Relaxed structures: R3m Sb2TeSe2(0001) on I4/mmm K2HgO2(110)

8 cells of Sb2TeSe2(0001) on 3 of K2HgO2(110), with [5-4-10] along [3-3-1]; the film is strained by −0.6% and −1.8% in the plane and +1.6% along its normal. The learned potential PET-MAD placed the film on the substrate, for up to three pairs of terminations. DFT then relaxed up to 6 Å on each side of the interface, with the rest of the substrate held and the rest of the film rigid, and the same atoms of each slab alone.

The interface (21 Hg, 42 K, 42 O, 48 Sb, 48 Se and 24 Te atoms), relaxed in r2SCAN+rVV10:
225
Lattice="-8.1797 -6.994 0 8.1797 -6.994 0 0 0 60.48" pbc="T T F"
O -0.002 -12.02 6.831
K -2.727 -11.573 6.794
K 2.727 -11.573 6.794
K 0.003 -9.414 6.795
O -2.725 -8.967 6.831
O 2.728 -8.967 6.831
Hg -2.723 -6.997 6.824
Hg 2.73 -6.997 6.824
O -2.729 -5.026 6.831
O 2.724 -5.026 6.831
K 0 -4.58 6.794
K -2.724 -2.42 6.795
K 2.73 -2.419 6.795
O 0.002 -1.973 6.831
Hg 0.004 -0.003 6.824
O -5.453 -8.967 9.512
O 0.001 -8.967 9.512
O 5.454 -8.967 9.512
Hg -5.451 -6.994 9.514
Hg 0.002 -6.994 9.514
Hg 5.455 -6.994 9.514
O -5.459 -5.019 9.507
O -0.005 -5.019 9.507
O 5.448 -5.019 9.507
K -0.001 -11.596 9.553
K -2.725 -9.384 9.551
K 2.728 -9.384 9.551
K -2.728 -4.602 9.553
K 2.726 -4.602 9.553
K 0.001 -2.39 9.551
O 0 -12.002 12.272
K -2.727 -11.611 12.272
K 2.727 -11.611 12.272
K 0 -9.371 12.272
O -2.727 -8.98 12.272
O 2.727 -8.98 12.272
Hg -2.727 -6.994 12.272
Hg 2.727 -6.994 12.272
O -2.727 -5.008 12.272
O 2.727 -5.008 12.272
K 0 -4.617 12.272
K -2.727 -2.377 12.272
K 2.727 -2.377 12.272
O 0 -1.986 12.272
Hg 0 0 12.272
K 0 -11.611 14.998
K -2.727 -9.371 14.998
K 2.727 -9.371 14.998
O -5.453 -8.98 14.998
O 0 -8.98 14.998
O 5.453 -8.98 14.998
Hg -5.453 -6.994 14.998
Hg 0 -6.994 14.998
Hg 5.453 -6.994 14.998
O -5.453 -5.008 14.998
O 0 -5.008 14.998
O 5.453 -5.008 14.998
K -2.727 -4.617 14.998
K 2.727 -4.617 14.998
K 0 -2.377 14.998
O 0 -12.002 17.725
K -2.727 -11.611 17.725
K 2.727 -11.611 17.725
K 0 -9.371 17.725
O -2.727 -8.98 17.725
O 2.727 -8.98 17.725
Hg -2.727 -6.994 17.725
Hg 2.727 -6.994 17.725
O -2.727 -5.008 17.725
O 2.727 -5.008 17.725
K 0 -4.617 17.725
K -2.727 -2.377 17.725
K 2.727 -2.377 17.725
O 0 -1.986 17.725
Hg 0 0 17.725
K -0.012 -11.617 20.442
K -2.721 -9.392 20.44
K 2.732 -9.376 20.447
O -5.458 -5.039 20.441
K -2.72 -4.616 20.431
K -0.006 -2.391 20.443
O -5.455 -8.979 20.468
O 0.007 -8.977 20.478
O 5.451 -8.975 20.486
Hg -5.455 -7.009 20.452
Hg 0.006 -7.008 20.471
Hg 5.451 -7.006 20.49
O 0.011 -5.038 20.463
O 5.447 -5.036 20.484
K 2.732 -4.631 20.456
O -0.014 -12.034 23.138
K 2.717 -11.61 23.102
O -2.721 -8.982 23.122
Hg -2.711 -7.009 23.086
Hg 8.151 -7.012 23.132
O -2.719 -5.04 23.099
O -0.009 -1.99 23.14
K -2.735 -11.586 23.215
K 0.011 -9.419 23.194
O 2.733 -8.988 23.163
Hg 2.743 -7.016 23.189
O 2.735 -5.041 23.187
K 0.019 -4.605 23.157
K -2.729 -2.446 23.224
K 2.722 -2.402 23.164
Te -1.017 -10.813 26.479
Te 3.065 -10.786 26.5
Te -7.149 -7.312 26.47
Te -3.094 -7.316 26.484
Te 0.989 -7.301 26.458
Te 5.101 -7.29 26.457
Te -1.068 -3.805 26.491
Te 3.047 -3.828 26.467
Sb 1.028 -11.973 28.271
Sb -5.127 -8.489 28.264
Sb -1.036 -8.472 28.26
Sb 3.052 -8.444 28.271
Sb -3.094 -4.989 28.278
Sb 0.99 -4.961 28.273
Sb 5.103 -4.946 28.285
Sb -1.04 -1.46 28.261
Se -3.077 -9.626 30.124
Se 1.017 -9.607 30.116
Se 5.093 -9.594 30.112
Se -5.132 -6.118 30.145
Se -1.031 -6.116 30.134
Se 3.052 -6.107 30.117
Se 7.138 -6.112 30.124
Se 0.995 -2.626 30.12
Sb -1.038 -10.757 31.977
Sb 3.052 -10.757 31.977
Sb -7.172 -7.26 31.977
Sb -3.083 -7.26 31.977
Sb 1.007 -7.26 31.977
Sb 5.097 -7.26 31.977
Sb -1.038 -3.763 31.977
Sb 3.052 -3.763 31.977
Se 1.007 -11.92 33.508
Se -5.128 -8.423 33.508
Se -1.038 -8.423 33.508
Se 3.052 -8.423 33.508
Se -3.083 -4.926 33.508
Se 1.007 -4.926 33.508
Se 5.097 -4.926 33.508
Se -1.038 -1.429 33.508
Te -3.083 -9.614 36.55
Te 1.007 -9.614 36.55
Te 5.097 -9.614 36.55
Te -5.128 -6.117 36.55
Te -1.038 -6.117 36.55
Te 3.052 -6.117 36.55
Te 7.142 -6.117 36.55
Te 1.007 -2.62 36.55
Sb -1.037 -10.772 38.343
Sb 3.052 -10.772 38.343
Sb -7.172 -7.275 38.343
Sb -3.082 -7.275 38.343
Sb 1.007 -7.275 38.343
Sb 5.097 -7.275 38.343
Sb -1.037 -3.778 38.343
Sb 3.052 -3.778 38.343
Se 1.007 -11.933 40.218
Se -5.128 -8.436 40.218
Se -1.038 -8.436 40.218
Se 3.052 -8.436 40.218
Se -3.083 -4.939 40.218
Se 1.007 -4.939 40.218
Se 5.097 -4.939 40.218
Se -1.038 -1.442 40.218
Sb -1.038 -13.088 42.049
Sb -3.083 -9.591 42.049
Sb 1.007 -9.591 42.049
Sb 5.097 -9.591 42.049
Sb -5.128 -6.094 42.049
Sb -1.038 -6.094 42.049
Sb 3.052 -6.094 42.049
Sb 1.007 -2.597 42.049
Se -1.038 -10.755 43.58
Se 3.052 -10.755 43.58
Se -7.173 -7.258 43.58
Se -3.083 -7.258 43.58
Se 1.007 -7.258 43.58
Se 5.097 -7.258 43.58
Se -1.038 -3.761 43.58
Se 3.052 -3.761 43.58
Te 1.007 -11.945 46.622
Te -5.128 -8.448 46.622
Te -1.038 -8.448 46.622
Te 3.052 -8.448 46.622
Te -3.083 -4.951 46.622
Te 1.007 -4.951 46.622
Te 5.097 -4.951 46.622
Te -1.038 -1.454 46.622
Sb -3.082 -9.606 48.415
Sb 1.007 -9.606 48.415
Sb 5.097 -9.606 48.415
Sb -5.127 -6.109 48.415
Sb -1.038 -6.109 48.415
Sb 3.052 -6.109 48.415
Sb 7.142 -6.109 48.415
Sb 1.007 -2.612 48.415
Se -1.032 -10.754 50.29
Se 3.057 -10.754 50.29
Se -7.167 -7.257 50.29
Se -3.078 -7.257 50.29
Se 1.012 -7.257 50.29
Se 5.102 -7.257 50.29
Se -1.032 -3.76 50.29
Se 3.057 -3.76 50.29
Sb 1.01 -11.905 52.141
Sb -5.125 -8.408 52.141
Sb -1.035 -8.408 52.141
Sb 3.055 -8.408 52.141
Sb -3.08 -4.911 52.141
Sb 1.01 -4.911 52.141
Sb 5.1 -4.911 52.141
Sb -1.035 -1.414 52.141
Se -1.033 -13.067 53.663
Se -3.078 -9.57 53.663
Se 1.012 -9.57 53.663
Se 5.102 -9.57 53.663
Se -5.123 -6.073 53.663
Se -1.033 -6.073 53.663
Se 3.057 -6.073 53.663
Se 1.012 -2.576 53.663

The strained slab of R3m Sb2TeSe2(0001) alone (48 Sb, 48 Se and 24 Te atoms), relaxed in r2SCAN+rVV10:
120
Lattice="-8.1797 -6.994 0 8.1797 -6.994 0 0 0 40.32" pbc="T T F"
Te -1.039 -10.805 6.569
Te 3.051 -10.805 6.569
Te -7.173 -7.308 6.569
Te -3.084 -7.308 6.569
Te 1.006 -7.308 6.569
Te 5.096 -7.308 6.569
Te -1.039 -3.811 6.569
Te 3.051 -3.811 6.569
Sb 1.006 -11.959 8.357
Sb -5.128 -8.462 8.357
Sb -1.038 -8.462 8.357
Sb 3.051 -8.462 8.357
Sb -3.083 -4.965 8.357
Sb 1.006 -4.965 8.357
Sb 5.096 -4.965 8.357
Sb -1.038 -1.468 8.357
Se -3.084 -9.619 10.214
Se 1.006 -9.619 10.214
Se 5.096 -9.619 10.214
Se -5.129 -6.122 10.214
Se -1.039 -6.122 10.214
Se 3.051 -6.122 10.214
Se 7.141 -6.122 10.214
Se 1.006 -2.625 10.214
Sb -1.039 -10.767 12.067
Sb 3.051 -10.767 12.067
Sb -7.174 -7.27 12.067
Sb -3.084 -7.27 12.067
Sb 1.006 -7.27 12.067
Sb 5.096 -7.27 12.067
Sb -1.039 -3.773 12.067
Sb 3.051 -3.773 12.067
Se 1.006 -11.931 13.598
Se -5.129 -8.434 13.598
Se -1.039 -8.434 13.598
Se 3.051 -8.434 13.598
Se -3.084 -4.936 13.598
Se 1.006 -4.936 13.598
Se 5.096 -4.936 13.598
Se -1.039 -1.44 13.598
Te -3.084 -9.624 16.64
Te 1.006 -9.624 16.64
Te 5.096 -9.624 16.64
Te -5.129 -6.127 16.64
Te -1.039 -6.127 16.64
Te 3.051 -6.127 16.64
Te 7.141 -6.127 16.64
Te 1.006 -2.63 16.64
Sb -1.039 -10.782 18.433
Sb 3.051 -10.782 18.433
Sb -7.173 -7.285 18.433
Sb -3.083 -7.285 18.433
Sb 1.006 -7.285 18.433
Sb 5.096 -7.285 18.433
Sb -1.039 -3.788 18.433
Sb 3.051 -3.788 18.433
Se 1.006 -11.943 20.307
Se -5.129 -8.446 20.307
Se -1.039 -8.446 20.307
Se 3.051 -8.446 20.307
Se -3.084 -4.949 20.307
Se 1.006 -4.949 20.307
Se 5.096 -4.949 20.307
Se -1.039 -1.452 20.307
Sb -1.039 -13.098 22.139
Sb -3.084 -9.601 22.139
Sb 1.006 -9.601 22.139
Sb 5.096 -9.601 22.139
Sb -5.129 -6.104 22.139
Sb -1.039 -6.104 22.139
Sb 3.051 -6.104 22.139
Sb 1.006 -2.607 22.139
Se -1.039 -10.765 23.67
Se 3.051 -10.765 23.67
Se -7.174 -7.268 23.67
Se -3.084 -7.268 23.67
Se 1.006 -7.268 23.67
Se 5.096 -7.268 23.67
Se -1.039 -3.771 23.67
Se 3.051 -3.771 23.67
Te 1.006 -11.956 26.712
Te -5.129 -8.459 26.712
Te -1.039 -8.459 26.712
Te 3.051 -8.459 26.712
Te -3.084 -4.962 26.712
Te 1.006 -4.962 26.712
Te 5.096 -4.962 26.712
Te -1.039 -1.464 26.712
Sb -3.083 -9.616 28.505
Sb 1.006 -9.616 28.505
Sb 5.096 -9.616 28.505
Sb -5.128 -6.119 28.505
Sb -1.039 -6.119 28.505
Sb 3.051 -6.119 28.505
Sb 7.141 -6.119 28.505
Sb 1.006 -2.622 28.505
Se -1.034 -10.764 30.38
Se 3.056 -10.764 30.38
Se -7.169 -7.267 30.38
Se -3.079 -7.267 30.38
Se 1.011 -7.267 30.38
Se 5.101 -7.267 30.38
Se -1.034 -3.77 30.38
Se 3.056 -3.77 30.38
Sb 1.009 -11.915 32.231
Sb -5.126 -8.418 32.231
Sb -1.036 -8.418 32.231
Sb 3.054 -8.418 32.231
Sb -3.081 -4.921 32.231
Sb 1.009 -4.921 32.231
Sb 5.098 -4.921 32.231
Sb -1.036 -1.424 32.231
Se -1.034 -13.077 33.752
Se -3.079 -9.581 33.752
Se 1.011 -9.581 33.752
Se 5.101 -9.581 33.752
Se -5.124 -6.083 33.752
Se -1.034 -6.083 33.752
Se 3.056 -6.083 33.752
Se 1.011 -2.587 33.752
